Relaxed structures from a DFT study of these cases, among others:
- tricarbonyl(trimethylenemethane)ruthenium adsorbed on a full inhibitor layer of benzaldehyde (bound by benzaldehyde → C7H5O* + ½ H2; 2.5 per nm²) on bare Ru(0001)
- the reaction [C7H5O]* + Ru(tmm)(CO)3 → [C7H5O]Ru(tmm)(CO)2* + CO (Ru(tmm)(CO)3 = tricarbonyl(trimethylenemethane)ruthenium) at a full inhibitor layer of benzaldehyde (bound by benzaldehyde → C7H5O* + ½ H2; 2.5 per nm²) on bare Ru(0001)
- the reaction Ru(tmm)(CO)3 → C7H5O3Ru* + H* (by C-H scission; Ru(tmm)(CO)3 = tricarbonyl(trimethylenemethane)ruthenium) at a full inhibitor layer of benzaldehyde (bound by benzaldehyde → C7H5O* + ½ H2; 2.5 per nm²) on bare Ru(0001)
- the reaction Ru(tmm)(CO)3 → Ru(tmm)(CO)2* + CO* (Ru(tmm)(CO)3 = tricarbonyl(trimethylenemethane)ruthenium) at a full inhibitor layer of benzaldehyde (bound by benzaldehyde → C7H5O* + ½ H2; 2.5 per nm²) on bare Ru(0001)
- tricarbonyl(trimethylenemethane)ruthenium adsorbed on a full inhibitor layer of benzaldehyde (bound by benzaldehyde → C7H5O* + ½ H2; 2.5 per nm²), less one molecule per cell, on bare Ru(0001)
- the reaction Ru(tmm)(CO)3 → Ru(tmm)(CO)2* + CO* (Ru(tmm)(CO)3 = tricarbonyl(trimethylenemethane)ruthenium) at a full inhibitor layer of benzaldehyde (bound by benzaldehyde → C7H5O* + ½ H2; 2.5 per nm²), less one molecule per cell, on bare Ru(0001)
- the reaction Ru(tmm)(CO)3 → Ru(tmm)(CO)3* (between the inhibitors; Ru(tmm)(CO)3 = tricarbonyl(trimethylenemethane)ruthenium) at a full inhibitor layer of benzaldehyde (bound by benzaldehyde → C7H5O* + ½ H2; 2.5 per nm²), less one molecule per cell, on bare Ru(0001)
- the reaction Ru(tmm)(CO)3 → C7H5O3Ru* + H* (by C-H scission; Ru(tmm)(CO)3 = tricarbonyl(trimethylenemethane)ruthenium) at a full inhibitor layer of benzaldehyde (bound by benzaldehyde → C7H5O* + ½ H2; 2.5 per nm²), less one molecule per cell, on bare Ru(0001)

They can include metastable forms and reference structures, such as a clean host or a free molecule. Learned potentials proposed many of the starting structures, and made any amorphous part.

A slab (C28H21O6Ru101), relaxed in r2SCAN+rVV10 with the first 50 atoms held:
156
Lattice="13.485 0 0 -6.7425 11.6784 0 0 0 27.5" pbc="T T F"
Ru 0 1.557 6
Ru 2.697 1.557 6
Ru 5.394 1.557 6
Ru 8.091 1.557 6
Ru 10.788 1.557 6
Ru -1.349 3.893 6
Ru 1.348 3.893 6
Ru 4.045 3.893 6
Ru 6.742 3.893 6
Ru 9.439 3.893 6
Ru -2.697 6.229 6
Ru 0 6.229 6
Ru 2.697 6.229 6
Ru 5.394 6.229 6
Ru 8.091 6.229 6
Ru -4.046 8.564 6
Ru -1.349 8.564 6
Ru 1.348 8.564 6
Ru 4.045 8.564 6
Ru 6.742 8.564 6
Ru -5.394 10.9 6
Ru -2.697 10.9 6
Ru 0 10.9 6
Ru 2.697 10.9 6
Ru 5.394 10.9 6
Ru 1.348 0.779 8.126
Ru 4.045 0.779 8.126
Ru 6.742 0.779 8.126
Ru 9.439 0.779 8.126
Ru 12.136 0.779 8.126
Ru 0 3.114 8.126
Ru 2.697 3.114 8.126
Ru 5.394 3.114 8.126
Ru 8.091 3.114 8.126
Ru 10.788 3.114 8.126
Ru -1.349 5.45 8.126
Ru 1.348 5.45 8.126
Ru 4.045 5.45 8.126
Ru 6.742 5.45 8.126
Ru 9.439 5.45 8.126
Ru -2.697 7.786 8.126
Ru 0 7.786 8.126
Ru 2.697 7.786 8.126
Ru 5.394 7.786 8.126
Ru 8.091 7.786 8.126
Ru -4.046 10.121 8.126
Ru -1.349 10.121 8.126
Ru 1.348 10.121 8.126
Ru 4.045 10.121 8.126
Ru 6.742 10.121 8.126
Ru 8.087 1.548 10.213
Ru 0.009 1.573 10.233
Ru 10.787 1.556 10.243
Ru -1.344 3.897 10.232
Ru 6.754 3.887 10.236
Ru 9.446 3.894 10.24
Ru -2.7 6.24 10.226
Ru -0.001 6.219 10.24
Ru 2.712 6.224 10.245
Ru 5.387 6.226 10.245
Ru 8.081 6.232 10.231
Ru 1.352 8.552 10.222
Ru 4.05 8.573 10.245
Ru 6.736 8.569 10.245
Ru -2.701 10.907 10.225
Ru 0.003 10.885 10.247
Ru 5.392 10.914 10.243
Ru 2.71 1.567 10.254
Ru 5.386 1.555 10.253
Ru 1.354 3.891 10.261
Ru 4.056 3.886 10.251
Ru -4.047 8.567 10.256
Ru -1.338 8.556 10.251
Ru -5.383 10.899 10.264
Ru 2.693 10.894 10.255
Ru 1.348 0.78 12.268
Ru 6.769 0.762 12.261
Ru 12.174 0.794 12.325
Ru 5.452 3.068 12.345
Ru 8.115 3.083 12.303
Ru 10.783 3.099 12.32
Ru -1.405 5.486 12.333
Ru 4.027 5.481 12.271
Ru 9.417 5.47 12.309
Ru -2.652 7.757 12.287
Ru -0.049 7.768 12.276
Ru 2.725 7.789 12.261
Ru 5.381 7.755 12.285
Ru 8.068 7.825 12.342
Ru -4.017 10.126 12.337
Ru -1.359 10.084 12.297
Ru 6.765 10.144 12.309
Ru 4.067 0.694 12.375
Ru 9.405 0.782 12.353
Ru 0.042 3.103 12.399
Ru 6.726 5.448 12.364
Ru 1.372 5.494 12.361
Ru 1.336 10.058 12.407
Ru 4.025 10.118 12.386
Ru 2.697 3.122 12.468
H 4.064 2.246 13.262
C -2.596 10.98 13.902
C 7.148 3.679 13.983
C -1.407 4.223 13.953
C 5.405 11.248 13.962
H -1.559 10.455 14.079
O 6.055 3.131 14.393
O 11.175 3.42 14.394
C -0.012 4.171 14.397
C 7.509 5.042 14.385
C 0.727 5.422 14.449
C 8.913 5.435 14.43
O 6.381 10.502 14.368
C 4.017 11.041 14.4
C 8.471 0.292 14.499
C 9.869 0.516 14.47
C 2.834 4.129 14.516
C 2.141 5.4 14.501
C 6.454 6.003 14.495
C 9.2 6.829 14.476
C 6.792 7.398 14.459
C 8.157 7.81 14.508
C 2.077 9.504 14.529
C 3.516 9.703 14.513
C 1.2 10.623 14.519
C 0.644 2.918 14.564
C 2.094 2.916 14.599
H 6.055 8.147 14.739
H 7.816 1.097 14.826
H 10.279 1.453 14.827
H 9.629 4.725 14.827
H 5.471 5.695 14.832
H 0.178 6.305 14.762
H 2.677 6.278 14.848
H -3.282 7.145 14.754
H 8.371 8.811 14.846
H 0.088 2.066 14.942
H 3.863 4.11 14.853
H 1.691 8.558 14.898
H 4.155 8.917 14.896
H 0.196 10.487 14.896
H 1.841 0.344 14.974
H 2.595 2.061 15.023
C -3.414 10.449 14.975
H -1.929 8.988 15.608
C -4.456 11.237 15.574
C -2.815 9.535 15.919
H -5.155 10.734 16.231
Ru -2.489 11.622 16.527
H -3.474 8.996 16.592
C 4.33 1.861 16.732
O 4.407 2.967 17.014
C -0.653 11.466 17.074
O 0.395 11.366 17.528
C -3.198 11.342 18.231
O -3.639 11.148 19.27

A slab (C28H21O6Ru101), relaxed in r2SCAN+rVV10 with the first 50 atoms held:
156
Lattice="13.485 0 0 -6.7425 11.6784 0 0 0 27.5" pbc="T T F"
Ru 0 1.557 6
Ru 2.697 1.557 6
Ru 5.394 1.557 6
Ru 8.091 1.557 6
Ru 10.788 1.557 6
Ru -1.349 3.893 6
Ru 1.348 3.893 6
Ru 4.045 3.893 6
Ru 6.742 3.893 6
Ru 9.439 3.893 6
Ru -2.697 6.229 6
Ru 0 6.229 6
Ru 2.697 6.229 6
Ru 5.394 6.229 6
Ru 8.091 6.229 6
Ru -4.046 8.564 6
Ru -1.349 8.564 6
Ru 1.348 8.564 6
Ru 4.045 8.564 6
Ru 6.742 8.564 6
Ru -5.394 10.9 6
Ru -2.697 10.9 6
Ru 0 10.9 6
Ru 2.697 10.9 6
Ru 5.394 10.9 6
Ru 1.348 0.779 8.126
Ru 4.045 0.779 8.126
Ru 6.742 0.779 8.126
Ru 9.439 0.779 8.126
Ru 12.136 0.779 8.126
Ru 0 3.114 8.126
Ru 2.697 3.114 8.126
Ru 5.394 3.114 8.126
Ru 8.091 3.114 8.126
Ru 10.788 3.114 8.126
Ru -1.349 5.45 8.126
Ru 1.348 5.45 8.126
Ru 4.045 5.45 8.126
Ru 6.742 5.45 8.126
Ru 9.439 5.45 8.126
Ru -2.697 7.786 8.126
Ru 0 7.786 8.126
Ru 2.697 7.786 8.126
Ru 5.394 7.786 8.126
Ru 8.091 7.786 8.126
Ru -4.046 10.121 8.126
Ru -1.349 10.121 8.126
Ru 1.348 10.121 8.126
Ru 4.045 10.121 8.126
Ru 6.742 10.121 8.126
Ru 8.087 1.547 10.213
Ru 0.01 1.572 10.233
Ru 10.787 1.556 10.243
Ru -1.343 3.897 10.233
Ru 6.754 3.887 10.236
Ru 9.446 3.894 10.24
Ru -2.7 6.239 10.226
Ru 0 6.219 10.24
Ru 2.712 6.224 10.245
Ru 5.387 6.227 10.244
Ru 8.081 6.233 10.231
Ru 1.352 8.552 10.222
Ru 4.051 8.573 10.244
Ru 6.736 8.569 10.246
Ru -2.701 10.907 10.226
Ru 0.003 10.885 10.247
Ru 5.392 10.914 10.243
Ru 2.71 1.567 10.254
Ru 5.386 1.555 10.254
Ru 1.354 3.891 10.262
Ru 4.057 3.886 10.251
Ru -4.047 8.566 10.256
Ru -1.338 8.556 10.251
Ru -5.383 10.899 10.264
Ru 2.693 10.894 10.254
Ru 1.348 0.779 12.268
Ru 6.769 0.762 12.261
Ru 12.174 0.794 12.324
Ru 5.454 3.069 12.345
Ru 8.115 3.082 12.302
Ru 10.783 3.099 12.32
Ru -1.405 5.487 12.333
Ru 4.027 5.48 12.27
Ru 9.417 5.47 12.308
Ru -2.652 7.758 12.288
Ru -0.049 7.768 12.277
Ru 2.725 7.788 12.26
Ru 5.381 7.754 12.287
Ru 8.069 7.826 12.342
Ru -4.016 10.127 12.335
Ru -1.359 10.084 12.296
Ru 6.764 10.145 12.309
Ru 4.068 0.693 12.376
Ru 9.406 0.782 12.353
Ru 0.041 3.103 12.399
Ru 6.726 5.447 12.365
Ru 1.372 5.494 12.362
Ru 1.336 10.058 12.406
Ru 4.026 10.118 12.386
Ru 2.697 3.123 12.469
H 4.064 2.247 13.26
C -2.585 10.992 13.916
C 7.15 3.676 13.983
C -1.408 4.222 13.952
C 5.406 11.249 13.962
H -1.554 10.459 14.086
O 6.057 3.127 14.393
O 11.175 3.42 14.394
C -0.012 4.171 14.397
C 7.509 5.04 14.383
C 0.727 5.422 14.45
C 8.912 5.437 14.427
O 6.382 10.503 14.369
C 4.018 11.041 14.399
C 8.47 0.288 14.497
C 9.868 0.515 14.469
C 2.833 4.128 14.515
C 2.141 5.4 14.501
C 6.449 5.999 14.494
C 9.195 6.832 14.468
C 6.783 7.395 14.457
C 8.148 7.811 14.506
C 2.081 9.501 14.528
C 3.519 9.702 14.512
C 1.201 10.618 14.518
C 0.643 2.917 14.564
C 2.093 2.915 14.598
H -3.288 7.151 14.748
H 6.047 8.142 14.744
H 7.814 1.091 14.824
H 10.276 1.452 14.829
H 9.628 4.73 14.831
H 5.469 5.687 14.837
H 0.178 6.304 14.764
H 2.677 6.277 14.849
H 0.087 2.066 14.943
H 3.862 4.109 14.854
H 1.697 8.554 14.897
H 8.359 8.81 14.85
H 4.159 8.918 14.897
H 0.198 10.48 14.895
H 1.842 0.344 14.97
H 2.594 2.06 15.025
C -3.418 10.446 14.971
H -1.937 8.979 15.603
C -4.458 11.236 15.569
C -2.822 9.528 15.915
H -5.157 10.735 16.229
Ru -2.486 11.614 16.517
H -3.482 8.993 16.588
C 4.34 1.855 16.721
O 4.417 2.96 17.004
C -0.655 11.433 17.075
O 0.384 11.307 17.541
C -3.192 11.35 18.224
O -3.633 11.164 19.265

A slab (C28H21O6Ru101), relaxed in r2SCAN+rVV10 with the first 50 atoms held:
156
Lattice="13.485 0 0 -6.7425 11.6784 0 0 0 27.5" pbc="T T F"
Ru 0 1.557 6
Ru 2.697 1.557 6
Ru 5.394 1.557 6
Ru 8.091 1.557 6
Ru 10.788 1.557 6
Ru -1.349 3.893 6
Ru 1.348 3.893 6
Ru 4.045 3.893 6
Ru 6.742 3.893 6
Ru 9.439 3.893 6
Ru -2.697 6.229 6
Ru 0 6.229 6
Ru 2.697 6.229 6
Ru 5.394 6.229 6
Ru 8.091 6.229 6
Ru -4.046 8.564 6
Ru -1.349 8.564 6
Ru 1.348 8.564 6
Ru 4.045 8.564 6
Ru 6.742 8.564 6
Ru -5.394 10.9 6
Ru -2.697 10.9 6
Ru 0 10.9 6
Ru 2.697 10.9 6
Ru 5.394 10.9 6
Ru 1.348 0.779 8.126
Ru 4.045 0.779 8.126
Ru 6.742 0.779 8.126
Ru 9.439 0.779 8.126
Ru 12.136 0.779 8.126
Ru 0 3.114 8.126
Ru 2.697 3.114 8.126
Ru 5.394 3.114 8.126
Ru 8.091 3.114 8.126
Ru 10.788 3.114 8.126
Ru -1.349 5.45 8.126
Ru 1.348 5.45 8.126
Ru 4.045 5.45 8.126
Ru 6.742 5.45 8.126
Ru 9.439 5.45 8.126
Ru -2.697 7.786 8.126
Ru 0 7.786 8.126
Ru 2.697 7.786 8.126
Ru 5.394 7.786 8.126
Ru 8.091 7.786 8.126
Ru -4.046 10.121 8.126
Ru -1.349 10.121 8.126
Ru 1.348 10.121 8.126
Ru 4.045 10.121 8.126
Ru 6.742 10.121 8.126
Ru 2.702 1.545 10.23
Ru 8.081 1.549 10.211
Ru 0.012 1.567 10.229
Ru 10.784 1.56 10.245
Ru -1.348 3.899 10.237
Ru 4.056 3.893 10.249
Ru 6.752 3.886 10.242
Ru 9.447 3.897 10.241
Ru -2.695 6.24 10.24
Ru 0.004 6.216 10.248
Ru 2.712 6.224 10.249
Ru 5.389 6.229 10.246
Ru 8.084 6.233 10.237
Ru -4.049 8.558 10.236
Ru -1.352 8.564 10.249
Ru 1.355 8.553 10.23
Ru 4.047 8.571 10.245
Ru -2.686 10.893 10.243
Ru 2.693 10.896 10.248
Ru 5.386 1.557 10.255
Ru 1.358 3.896 10.255
Ru 6.742 8.581 10.258
Ru -5.399 10.897 10.254
Ru 0 10.884 10.253
Ru 5.397 10.907 10.25
Ru 1.363 0.786 12.266
Ru 4.094 0.766 12.276
Ru 6.721 0.751 12.274
Ru 9.411 0.788 12.332
Ru 12.16 0.775 12.316
Ru 5.414 3.069 12.314
Ru 8.113 3.073 12.305
Ru 10.779 3.104 12.329
Ru -1.38 5.481 12.349
Ru 4.026 5.477 12.279
Ru 9.423 5.469 12.324
Ru -2.642 7.78 12.297
Ru -0.052 7.772 12.281
Ru 2.718 7.786 12.268
Ru 5.381 7.762 12.29
Ru 8.077 7.822 12.339
Ru -1.347 10.099 12.287
Ru 0.045 3.104 12.37
Ru 2.734 3.075 12.399
Ru 1.379 5.469 12.368
Ru 6.729 5.452 12.363
Ru 1.321 10.059 12.399
Ru 4.02 10.114 12.383
Ru 6.763 10.149 12.352
Ru -4.001 10.156 12.411
C 7.1 3.642 13.964
C -1.33 4.195 13.962
C 5.33 11.283 13.99
C -3.697 10.605 14.195
O 6.003 3.093 14.371
O 11.224 3.403 14.379
C 0.064 4.04 14.395
C 7.488 4.995 14.383
C 8.901 5.357 14.448
C 3.933 11.053 14.393
C 8.361 0.258 14.486
C 9.759 0.509 14.455
C 2.065 2.585 14.536
C 0.619 2.728 14.499
C 2.902 3.735 14.523
C 2.313 5.061 14.512
C 0.905 5.224 14.48
C 6.455 5.982 14.495
C 9.228 6.738 14.494
C 6.831 7.368 14.458
C 8.206 7.744 14.495
C 2.006 9.487 14.521
C 3.441 9.711 14.489
C 1.103 10.588 14.528
O 6.336 10.636 14.517
H 7.695 1.062 14.789
H 10.143 1.454 14.821
H -0.012 1.907 14.815
H 9.601 4.626 14.834
H 5.465 5.7 14.836
H -3.256 7.033 14.801
H 6.114 8.131 14.754
H -5.035 8.734 14.845
H 4.087 8.924 14.849
H 2.481 1.654 14.907
H 3.924 3.634 14.868
H 2.921 5.886 14.874
H 0.449 6.13 14.864
H 1.648 8.528 14.884
H 0.091 10.443 14.889
O -3.515 10.895 15.308
H 11.869 1.222 16.404
H 0.88 1.241 16.551
Ru 6.382 10.342 16.855
C 5.112 8.976 17.026
C 11.86 0.509 17.224
C 7.847 9.208 17.156
O 4.365 8.131 17.288
C 0.802 0.534 17.365
O -4.753 8.572 17.532
H 10.893 0.318 17.674
H 1.714 0.336 17.913
C 13.034 0.373 18.019
C 6.258 10.925 18.92
H 5.318 10.667 19.391
H 7.145 10.702 19.501

A slab (C27H21O5Ru101), relaxed in r2SCAN+rVV10 with the first 50 atoms held:
154
Lattice="13.485 0 0 -6.7425 11.6784 0 0 0 27.5" pbc="T T F"
Ru 0 1.557 6
Ru 2.697 1.557 6
Ru 5.394 1.557 6
Ru 8.091 1.557 6
Ru 10.788 1.557 6
Ru -1.349 3.893 6
Ru 1.348 3.893 6
Ru 4.045 3.893 6
Ru 6.742 3.893 6
Ru 9.439 3.893 6
Ru -2.697 6.229 6
Ru 0 6.229 6
Ru 2.697 6.229 6
Ru 5.394 6.229 6
Ru 8.091 6.229 6
Ru -4.046 8.564 6
Ru -1.349 8.564 6
Ru 1.348 8.564 6
Ru 4.045 8.564 6
Ru 6.742 8.564 6
Ru -5.394 10.9 6
Ru -2.697 10.9 6
Ru 0 10.9 6
Ru 2.697 10.9 6
Ru 5.394 10.9 6
Ru 1.348 0.779 8.126
Ru 4.045 0.779 8.126
Ru 6.742 0.779 8.126
Ru 9.439 0.779 8.126
Ru 12.136 0.779 8.126
Ru 0 3.114 8.126
Ru 2.697 3.114 8.126
Ru 5.394 3.114 8.126
Ru 8.091 3.114 8.126
Ru 10.788 3.114 8.126
Ru -1.349 5.45 8.126
Ru 1.348 5.45 8.126
Ru 4.045 5.45 8.126
Ru 6.742 5.45 8.126
Ru 9.439 5.45 8.126
Ru -2.697 7.786 8.126
Ru 0 7.786 8.126
Ru 2.697 7.786 8.126
Ru 5.394 7.786 8.126
Ru 8.091 7.786 8.126
Ru -4.046 10.121 8.126
Ru -1.349 10.121 8.126
Ru 1.348 10.121 8.126
Ru 4.045 10.121 8.126
Ru 6.742 10.121 8.126
Ru 8.077 1.549 10.212
Ru 0.011 1.564 10.218
Ru 2.702 1.555 10.242
Ru 10.782 1.557 10.244
Ru -1.347 3.896 10.233
Ru 4.057 3.889 10.248
Ru 6.751 3.886 10.24
Ru 9.444 3.897 10.242
Ru -2.695 6.239 10.231
Ru 0.002 6.217 10.249
Ru 2.712 6.227 10.248
Ru 5.391 6.23 10.246
Ru 8.086 6.233 10.236
Ru -4.046 8.562 10.245
Ru 1.35 8.556 10.232
Ru 4.048 8.576 10.249
Ru 2.692 10.894 10.25
Ru 5.396 10.91 10.247
Ru 5.385 1.553 10.251
Ru 1.356 3.894 10.256
Ru -1.345 8.56 10.252
Ru 6.735 8.577 10.254
Ru -5.39 10.897 10.261
Ru -2.697 10.892 10.266
Ru -0.003 10.888 10.252
Ru 4.066 0.733 12.289
Ru 1.384 0.764 12.275
Ru 6.713 0.752 12.28
Ru 9.406 0.792 12.328
Ru 12.157 0.784 12.313
Ru 5.417 3.073 12.32
Ru 8.112 3.082 12.308
Ru 10.781 3.1 12.326
Ru -1.377 5.471 12.346
Ru 4.029 5.477 12.276
Ru 9.432 5.472 12.319
Ru -2.648 7.788 12.3
Ru -0.054 7.77 12.284
Ru 2.717 7.79 12.269
Ru 5.382 7.762 12.287
Ru 8.072 7.827 12.349
Ru -4.018 10.141 12.293
Ru -1.381 10.105 12.293
Ru 6.774 10.152 12.342
Ru 0.047 3.102 12.371
Ru 2.733 3.085 12.393
Ru 1.381 5.472 12.365
Ru 6.738 5.458 12.362
Ru 1.313 10.056 12.409
Ru 4.017 10.118 12.407
C 7.113 3.707 13.963
C -1.311 4.175 13.959
C 5.282 11.291 13.966
O 6.009 3.169 14.369
O 11.24 3.387 14.378
C 0.084 4.034 14.395
C 7.531 5.051 14.383
C 8.952 5.376 14.444
C 6.954 7.457 14.439
O 6.281 10.586 14.449
C 3.9 11.07 14.396
C 8.319 0.245 14.483
C 9.715 0.518 14.452
C 2.123 2.634 14.539
C 0.674 2.736 14.5
C 2.932 3.802 14.514
C 2.31 5.113 14.503
C 0.899 5.238 14.475
C 6.533 6.075 14.483
C 9.327 6.746 14.482
C 8.344 7.796 14.49
C 2.002 9.478 14.535
C 3.436 9.717 14.518
C 1.084 10.568 14.537
H 6.256 8.234 14.745
H 7.639 1.042 14.776
H 10.087 1.468 14.818
H 0.083 1.893 14.835
H 3.959 3.726 14.849
H 9.633 4.625 14.826
H 5.54 5.832 14.846
H -3.144 7.002 14.783
H 2.563 1.714 14.905
H 2.9 5.953 14.858
H 0.42 6.135 14.852
H 1.646 8.515 14.891
H -4.855 8.773 14.862
H 4.098 8.961 14.928
H 0.072 10.411 14.89
O -3.738 11.308 16.217
H 11.964 1.465 16.32
C -4.87 11.097 16.31
Ru 6.805 10.736 16.67
C 12.735 1.156 17.019
H 3.95 11.088 16.952
C 7.068 8.938 17.127
H 0.004 1.899 17.251
O 7.215 7.891 17.589
C 4.757 10.836 17.63
C 12.423 0.175 18.003
H 4.56 10.03 18.328
C 6.828 11.368 18.727
H 0.879 0.389 18.963
H 6.688 10.568 19.445

A slab (C28H21O6Ru101), relaxed in r2SCAN+rVV10 with the first 50 atoms held:
156
Lattice="13.485 0 0 -6.7425 11.6784 0 0 0 27.5" pbc="T T F"
Ru 0 1.557 6
Ru 2.697 1.557 6
Ru 5.394 1.557 6
Ru 8.091 1.557 6
Ru 10.788 1.557 6
Ru -1.349 3.893 6
Ru 1.348 3.893 6
Ru 4.045 3.893 6
Ru 6.742 3.893 6
Ru 9.439 3.893 6
Ru -2.697 6.229 6
Ru 0 6.229 6
Ru 2.697 6.229 6
Ru 5.394 6.229 6
Ru 8.091 6.229 6
Ru -4.046 8.564 6
Ru -1.349 8.564 6
Ru 1.348 8.564 6
Ru 4.045 8.564 6
Ru 6.742 8.564 6
Ru -5.394 10.9 6
Ru -2.697 10.9 6
Ru 0 10.9 6
Ru 2.697 10.9 6
Ru 5.394 10.9 6
Ru 1.348 0.779 8.126
Ru 4.045 0.779 8.126
Ru 6.742 0.779 8.126
Ru 9.439 0.779 8.126
Ru 12.136 0.779 8.126
Ru 0 3.114 8.126
Ru 2.697 3.114 8.126
Ru 5.394 3.114 8.126
Ru 8.091 3.114 8.126
Ru 10.788 3.114 8.126
Ru -1.349 5.45 8.126
Ru 1.348 5.45 8.126
Ru 4.045 5.45 8.126
Ru 6.742 5.45 8.126
Ru 9.439 5.45 8.126
Ru -2.697 7.786 8.126
Ru 0 7.786 8.126
Ru 2.697 7.786 8.126
Ru 5.394 7.786 8.126
Ru 8.091 7.786 8.126
Ru -4.046 10.121 8.126
Ru -1.349 10.121 8.126
Ru 1.348 10.121 8.126
Ru 4.045 10.121 8.126
Ru 6.742 10.121 8.126
Ru -0.002 1.576 10.24
Ru 2.703 1.574 10.238
Ru 10.779 1.555 10.244
Ru -1.344 3.896 10.233
Ru 4.061 3.891 10.243
Ru 9.433 3.891 10.25
Ru -2.702 6.232 10.227
Ru 0 6.219 10.244
Ru 2.714 6.229 10.239
Ru 8.075 6.23 10.226
Ru -4.041 8.557 10.238
Ru -1.353 8.552 10.232
Ru 1.34 8.553 10.233
Ru 4.046 8.566 10.228
Ru 6.748 8.565 10.245
Ru -5.374 10.885 10.242
Ru -2.698 10.898 10.219
Ru 0.01 10.901 10.246
Ru 2.696 10.901 10.241
Ru 5.394 10.915 10.239
Ru 5.402 1.546 10.257
Ru 8.075 1.562 10.257
Ru 1.35 3.899 10.253
Ru 6.756 3.901 10.265
Ru 5.395 6.226 10.254
Ru 1.344 0.784 12.264
Ru 4.038 0.756 12.336
Ru 9.427 0.757 12.349
Ru 12.167 0.788 12.317
Ru 5.421 3.089 12.325
Ru 10.809 3.088 12.322
Ru -1.377 5.451 12.31
Ru 1.371 5.501 12.344
Ru 4.035 5.459 12.28
Ru 9.46 5.461 12.292
Ru 5.304 7.726 12.281
Ru -2.693 7.771 12.278
Ru -0.063 7.758 12.295
Ru 2.721 7.791 12.264
Ru -1.328 10.098 12.325
Ru 1.354 10.067 12.349
Ru 4.041 10.108 12.346
Ru 6.758 10.185 12.309
Ru 6.745 0.746 12.384
Ru 0.063 3.117 12.393
Ru 2.718 3.138 12.363
Ru 8.123 3.066 12.385
Ru 6.696 5.46 12.355
Ru 8.135 7.771 12.387
Ru -3.998 10.128 12.381
H 6.678 8.61 13.031
C 5.328 1.227 13.881
C -1.259 4.191 13.938
C -4.209 11.367 13.936
C 5.47 11.258 13.985
C -1.432 9.275 14.101
C 8.13 4.762 14.332
O 1.605 0.34 14.396
O 5.409 2.35 14.437
C 8.214 3.279 14.395
O 11.327 3.369 14.367
C 0.129 4.199 14.404
C 9.333 5.539 14.432
O 6.406 10.479 14.37
C 4.091 10.98 14.376
C 8.509 0.028 14.496
C 9.874 0.388 14.458
C 0.827 2.969 14.534
C 2.279 2.992 14.53
C 2.978 4.225 14.46
C 6.836 5.357 14.505
C 0.833 5.467 14.453
C 2.25 5.471 14.475
C 6.768 6.774 14.534
C 9.217 6.966 14.493
C 2.313 9.282 14.479
C 3.715 9.601 14.477
C 1.365 10.332 14.509
C 7.951 7.598 14.567
O -0.963 8.273 14.615
Ru -2.3 11.043 14.663
H 7.8 0.767 14.842
H 4.015 4.224 14.774
H 10.208 5.059 14.842
H 0.275 6.336 14.777
H 2.78 6.357 14.807
H 5.828 7.232 14.831
H -3.4 7.544 14.796
H 1.978 8.3 14.802
H 4.443 8.876 14.815
H 10.2 1.338 14.863
H 0.304 2.094 14.894
H 2.813 2.137 14.906
H 6.037 4.749 14.91
H 0.385 10.125 14.883
H 7.889 8.606 14.964
O 8.269 2.662 15.429
C -2.968 9.833 16.287
C 3.643 0.55 16.436
H 2.563 0.527 16.468
H 4.137 1.51 16.54
H -2.422 8.908 16.496
C -0.98 11.151 16.512
H 6.268 0.431 16.612
H -0.379 10.263 16.659
C -2.384 11.053 16.759
